Relaxed surfaces of CdTe (P63mc)

Miller indices refer to the conventional cell with roughly a = 4.6 Å, c = 7.6 Å. A slab's termination, or an adsorbate's site, needn't be the most stable one. Unless it was free, the lattice is the bulk crystal's, which may come from another functional.

A (11-20) slab (14 Cd and 14 Te atoms), relaxed in r2SCAN+rVV10:
28
Lattice="7.5499 0 0 0 7.9749 0 0 0 28.1929" pbc="T T F"
Te 2.855 1.467 6.983
Te 6.629 6.507 6.983
Cd 0.286 0.875 7.782
Cd 4.06 7.1 7.782
Cd 3.697 2.611 9.395
Cd 7.472 5.364 9.395
Te 6.551 2.666 9.502
Te 2.776 5.308 9.502
Te 2.776 1.339 11.77
Cd 7.491 1.331 11.812
Cd 3.716 6.644 11.812
Te 6.551 6.636 11.77
Cd 3.711 2.644 14.096
Te 6.539 2.667 14.096
Te 2.764 5.308 14.096
Cd 7.486 5.331 14.096
Te 2.776 1.339 16.423
Cd 7.491 1.331 16.381
Cd 3.716 6.644 16.381
Te 6.551 6.636 16.423
Te 6.551 2.666 18.691
Te 2.776 5.308 18.691
Cd 3.697 2.611 18.798
Cd 7.472 5.364 18.798
Cd 0.286 0.875 20.411
Cd 4.06 7.1 20.411
Te 2.855 1.467 21.21
Te 6.629 6.507 21.21

A (10-10) slab (8 Cd and 8 Te atoms), relaxed in r2SCAN+rVV10:
16
Lattice="4.6043 0 0 0 7.5499 0 0 0 27.6714" pbc="T T F"
Te 2.302 2.952 6.93
Cd 2.302 0.431 7.916
Cd 0 3.603 8.405
Te 0 6.529 8.552
Te 0 2.757 11.12
Cd 0 7.474 11.23
Cd 2.302 3.701 12.451
Te 2.302 6.527 12.555
Te 2.302 2.752 15.116
Cd 2.302 7.476 15.22
Cd 0 3.699 16.442
Te 0 6.532 16.551
Te 0 2.754 19.119
Cd 0 7.378 19.266
Cd 2.302 4.206 19.756
Te 2.302 6.727 20.742

A (21-30) slab (14 Cd and 14 Te atoms), relaxed in r2SCAN+rVV10:
28
Lattice="7.5499 0 0 0 12.1818 0 0 0 23.925" pbc="T T F"
Te 2.85 9.684 7.012
Te 6.602 6.792 7.553
Cd 0.293 9.225 7.888
Cd 4.037 7.535 8.238
Te 2.852 1.842 8.367
Cd 3.551 11.414 9.122
Te 6.473 11.303 9.194
Cd 0.34 1.52 9.367
Cd 7.446 6.124 10.134
Te 2.753 6.037 10.216
Cd 3.685 3.328 10.558
Te 6.531 3.495 10.782
Cd 7.42 10.432 11.727
Te 2.726 10.474 11.687
Cd 3.645 7.84 12.198
Te 6.501 7.798 12.238
Te 2.756 2.596 13.143
Cd 7.46 2.763 13.367
Te 6.528 0.053 13.709
Cd 3.671 12.148 13.791
Cd 4.115 4.571 14.558
Te 2.698 6.97 14.731
Cd 7.326 6.859 14.803
Te 6.627 4.249 15.558
Cd 0.262 10.738 15.687
Cd 4.068 9.048 16.037
Te 2.827 11.481 16.372
Te 6.625 8.588 16.914
